Relaxed surfaces of Mg2CdS3 (P3m1)

Miller indices refer to the conventional cell with roughly a = 7.5 Å, c = 9.2 Å. A slab's termination, or an adsorbate's site, needn't be the most stable one. Unless it was free, the lattice is the bulk crystal's, which may come from another functional.

A (10-11) slab (8 Cd, 16 Mg and 24 S atoms), relaxed in r2SCAN with the first 24 atoms held:
48
Lattice="7.488 0 0 3.744 11.2359 0 0 0 22.4337" pbc="T T F"
S 1.907 1.836 9.844
S 5.581 1.836 9.844
Mg 7.488 0.026 9.913
Mg 3.744 3.718 9.875
Cd 7.488 3.749 9.897
S 1.942 5.624 9.948
S 5.546 5.624 9.948
Mg 3.744 7.529 9.92
Cd 7.488 7.496 9.898
S 5.582 9.407 9.901
S 9.394 9.407 9.901
Mg 7.488 11.212 9.876
Cd 1.872 1.878 12.545
Cd 5.616 1.878 12.545
S 3.744 3.823 12.497
S 3.744 7.495 12.544
Mg 5.615 9.34 12.525
Mg 9.361 9.34 12.525
S 3.744 11.166 12.541
S 7.488 11.157 12.486
S 7.488 3.839 12.607
Mg 5.617 5.657 12.569
Mg 9.359 5.657 12.569
S 7.488 7.501 12.597
S 7.488 3.69 7.134
S 7.488 0.012 7.233
S 3.744 3.668 7.208
S 3.744 7.577 7.238
S 7.488 7.567 7.152
S 7.488 11.218 7.228
Cd 1.879 5.625 7.298
Cd 5.609 5.625 7.298
Mg 1.872 1.833 7.36
Mg 5.616 1.833 7.36
Mg 5.608 9.406 7.4
Mg 9.368 9.406 7.4
Mg 3.744 7.472 15.046
Mg 3.744 11.19 15.045
Cd 3.744 3.759 15.146
Mg 7.488 3.803 15.088
Mg 7.488 7.538 15.079
Cd 7.488 11.228 15.14
S 5.641 5.671 15.232
S 9.335 5.671 15.232
S 5.581 9.331 15.208
S 9.395 9.331 15.208
S 1.81 1.873 15.293
S 5.678 1.873 15.293

A (11-20) slab (12 Cd, 24 Mg and 36 S atoms), relaxed in r2SCAN:
72
Lattice="9.1757 0 0 0 12.9696 0 0 0 25.752" pbc="T T F"
S 1.552 11.91 7.211
S 4.623 3.265 7.332
S 7.574 7.509 7.326
Cd 9.133 9.686 7.471
Mg 3.163 1.16 7.636
Mg 6.071 5.393 7.642
S 1.608 2.207 9.134
S 1.548 8.543 9.108
S 7.515 10.797 9.103
Cd 2.949 10.889 9.14
Cd 0.116 12.89 9.135
S 4.648 0.057 9.173
Mg 5.996 2.294 9.234
Mg 3.255 4.225 9.231
S 7.619 4.328 9.154
S 4.578 6.481 9.199
Mg 8.967 6.58 9.218
Mg 6.237 8.514 9.226
S 1.557 5.456 10.794
S 7.603 1.036 10.921
S 4.602 9.718 10.92
Mg 3.09 1.081 11
Cd 0.006 3.234 10.961
Mg 6.09 5.397 11.02
Mg 3.088 7.576 10.953
Cd 9.173 9.736 10.959
Mg 6.084 11.885 10.957
S 4.622 3.224 11.093
S 7.575 7.529 11.091
S 1.564 11.941 11.154
Mg 9.113 0.005 12.876
S 1.542 2.119 12.876
Mg 6.127 2.112 12.876
S 7.586 4.293 12.876
Cd 2.984 4.392 12.876
Cd 0.08 6.444 12.876
S 4.582 6.543 12.876
S 1.649 8.629 12.876
Mg 6.098 8.678 12.876
Mg 3.117 10.798 12.876
S 7.553 10.85 12.876
S 4.617 12.953 12.876
S 1.564 11.941 14.598
S 4.622 3.224 14.659
Mg 6.09 5.397 14.732
S 7.575 7.529 14.661
S 7.603 1.036 14.831
Mg 3.09 1.081 14.752
Cd 0.006 3.234 14.791
Mg 3.088 7.576 14.799
S 4.602 9.718 14.832
Cd 9.173 9.736 14.793
Mg 6.084 11.885 14.795
S 1.557 5.456 14.958
Mg 5.996 2.294 16.518
Mg 3.255 4.225 16.521
Mg 8.967 6.58 16.534
Mg 6.237 8.514 16.526
S 4.648 0.057 16.579
S 1.608 2.207 16.618
S 7.619 4.328 16.598
S 4.578 6.481 16.553
S 1.548 8.543 16.644
S 7.515 10.797 16.649
Cd 2.949 10.889 16.612
Cd 0.116 12.89 16.617
Mg 3.163 1.16 18.116
Mg 6.071 5.393 18.11
Cd 9.133 9.686 18.281
S 4.623 3.265 18.42
S 7.574 7.509 18.426
S 1.552 11.91 18.541

A (20-21) slab (16 Cd, 32 Mg and 48 S atoms), relaxed in r2SCAN with the first 36 atoms held:
96
Lattice="7.488 0 0 3.744 19.4634 0 0 0 26.665" pbc="T T F"
S 3.744 2.162 11.306
S 5.582 11.935 11.299
S 9.394 11.935 11.299
S 7.488 2.183 11.355
Mg 1.871 0.401 11.83
Mg 5.617 0.401 11.83
Mg 3.744 10.133 11.828
Cd 7.488 10.095 11.816
S 7.488 18.079 12.259
S 1.942 8.307 12.374
S 5.546 8.307 12.374
S 3.744 18.125 12.361
Mg 3.744 6.453 12.822
Cd 7.488 6.49 12.835
Cd 5.616 16.221 12.835
Cd 9.36 16.221 12.835
S 1.907 4.634 13.304
S 5.581 4.634 13.304
S 7.488 14.322 13.31
S 3.744 14.346 13.361
Mg 3.744 2.853 13.841
Mg 5.615 12.584 13.842
Mg 9.361 12.584 13.842
Mg 7.488 2.911 13.863
S 1.838 1.123 14.356
S 5.65 1.123 14.356
S 3.744 10.814 14.363
S 7.488 10.835 14.412
Mg 1.871 9.052 14.887
Mg 5.617 9.052 14.887
Cd 7.488 18.746 14.873
Mg 3.744 18.784 14.886
S 3.744 7.267 15.316
S 7.488 7.313 15.418
S 5.546 16.959 15.431
S 9.43 16.959 15.431
S 3.742 15.983 6.936
S 1.861 6.276 6.974
Mg 7.715 4.739 7.918
Mg 5.365 14.46 7.919
Mg 9.596 14.469 7.913
Mg 3.486 4.779 7.959
S 5.566 3.378 8.104
S 7.483 13.055 8.119
S 1.872 2.94 8.301
S 3.728 12.671 8.31
Cd 7.446 1.324 8.872
Mg 3.741 1.384 8.925
Mg 5.625 11.146 8.923
Mg 9.344 11.132 8.953
Cd 1.878 7.564 9.143
S 7.472 9.475 9.124
Cd 3.766 17.278 9.098
S 9.282 19.137 9.218
S 3.778 9.385 9.269
S 5.719 19.025 9.281
Cd 5.595 7.632 9.868
Mg 7.467 17.339 9.932
S 7.428 5.742 10.188
S 5.659 15.444 10.201
S 9.298 15.503 10.175
S 3.725 5.687 10.284
Mg 5.604 3.964 10.701
Mg 7.488 13.701 10.702
Mg 1.867 3.905 10.833
Mg 3.744 13.702 10.83
Cd 5.599 5.439 15.92
Cd 1.907 5.425 16.037
Mg 3.74 15.094 15.987
Cd 7.485 15.165 15.953
S 3.752 3.516 16.373
S 9.419 13.248 16.384
S 5.556 13.307 16.358
S 7.543 3.511 16.453
Mg 1.892 1.707 16.733
Mg 3.723 11.45 16.725
Mg 7.451 11.654 17.183
Mg 5.625 1.859 17.262
S 5.569 9.9 17.402
S 3.708 0.131 17.489
S 9.344 9.721 17.479
S 3.763 19.431 17.467
Mg 7.351 8.216 17.717
Mg 9.299 17.85 17.747
Mg 5.658 17.808 17.776
Cd 3.704 7.975 17.89
S 5.749 6.494 18.522
S 7.503 16.284 18.516
S 3.752 15.721 18.587
Mg 7.268 4.559 18.745
S 1.931 5.876 18.734
Cd 5.788 14.273 18.92
Cd 9.196 14.28 18.928
Cd 3.953 4.436 18.989
S 5.733 2.878 19.571
S 7.492 12.608 19.56

A (21-31) slab (20 Cd, 40 Mg and 60 S atoms), relaxed in r2SCAN with the first 48 atoms held:
120
Lattice="11.8433 0 0 0.0074 15.8872 0 0 0 27.5368" pbc="T T F"
S 3.582 10.643 11.926
S 3.58 0.004 12.037
Mg 3.527 2.628 11.983
S 9.545 2.6 12.015
S 3.507 5.243 12.012
Cd 9.478 5.297 11.992
Cd 3.557 7.944 11.992
S 9.484 7.996 11.993
Mg 9.501 10.607 11.999
S 9.41 13.236 11.968
Mg 3.591 13.264 12.003
Mg 9.452 15.865 11.982
S 1.109 7.885 13.149
S 7.087 15.835 13.13
Mg 1.218 0.024 13.187
S 1.185 2.648 13.175
Cd 7.108 2.648 13.176
Mg 1.161 5.275 13.167
S 7.089 5.347 13.243
Mg 7.143 7.969 13.185
Cd 1.19 10.592 13.176
S 7.16 10.596 13.156
Mg 7.086 13.22 13.166
S 1.275 13.302 13.204
S 10.684 0.052 14.294
S 4.668 2.644 14.336
Mg 4.711 5.274 14.35
Mg 4.759 0.016 14.367
Mg 10.693 2.673 14.371
S 10.689 5.3 14.405
S 4.81 7.896 14.383
Mg 10.636 7.924 14.351
S 10.616 10.539 14.38
Cd 4.744 10.593 14.36
Cd 10.666 13.24 14.36
S 4.749 13.292 14.361
S 2.418 0.005 15.524
Cd 8.291 0.001 15.544
Mg 2.344 2.629 15.534
S 2.345 5.244 15.498
Cd 2.374 7.944 15.544
S 8.294 7.944 15.543
Mg 8.27 10.571 15.535
S 8.218 13.181 15.517
S 8.376 2.711 15.572
Mg 8.327 5.32 15.555
S 2.355 10.643 15.611
Mg 2.408 13.265 15.553
S 1.057 0.026 7.263
S 1.023 10.511 7.346
S 1.061 5.333 7.359
Cd 0.974 13.182 7.49
Mg 0.97 2.767 7.65
Mg 0.921 7.913 7.63
S 10.392 13.142 8.34
S 10.528 2.745 8.438
S 10.486 7.931 8.483
Cd 10.619 15.879 8.497
Mg 10.676 5.329 8.607
Mg 10.627 10.561 8.583
S 8.244 5.369 9.516
Cd 2.197 0.002 9.609
S 2.294 7.939 9.632
Mg 2.096 10.552 9.642
S 8.256 10.589 9.622
S 2.41 13.169 9.627
S 8.231 15.816 9.601
Cd 8.242 2.649 9.707
S 2.32 2.719 9.663
Mg 2.138 5.334 9.657
Mg 8.303 7.983 9.802
Mg 8.257 13.195 9.771
S 5.869 2.589 10.745
Cd 11.822 13.256 10.735
Mg 11.829 2.656 10.81
Mg 11.8 7.926 10.801
S 5.989 8.012 10.811
S 5.935 13.23 10.817
S 11.779 0.054 10.944
Cd 5.988 5.317 10.877
S 11.839 5.299 10.883
S 11.758 10.533 10.854
Mg 6.072 10.615 10.944
Mg 6.018 15.843 10.931
Mg 11.762 5.326 16.602
S 5.991 5.353 16.591
Mg 11.701 10.547 16.594
Cd 11.782 0.017 16.659
S 11.842 2.717 16.727
S 11.79 7.931 16.734
S 6.018 10.589 16.681
Mg 5.95 13.225 16.714
S 5.939 15.832 16.654
Cd 5.946 2.666 16.799
Mg 5.977 7.95 16.752
S 0.062 13.185 16.772
Mg 9.466 7.936 17.74
Mg 9.523 2.674 17.768
S 3.625 13.229 17.849
Cd 9.539 13.23 17.821
S 3.502 2.584 17.904
Cd 3.735 5.302 17.935
S 9.543 5.316 17.933
S 3.641 8.019 17.931
S 9.521 10.532 17.917
Mg 3.834 10.627 17.88
Mg 3.79 15.857 17.879
S 9.53 0.044 18.017
Mg 7.148 10.63 18.94
Mg 7.093 15.855 18.941
Cd 7.161 5.29 19.042
S 7.295 8.032 19.086
S 7.251 13.242 19.088
S 7.366 2.547 19.171
Mg 5.025 8.082 19.91
Mg 4.958 13.213 19.886
Cd 4.941 2.6 20.043
S 4.902 10.639 20.182
S 4.854 15.811 20.172
S 4.885 5.311 20.283
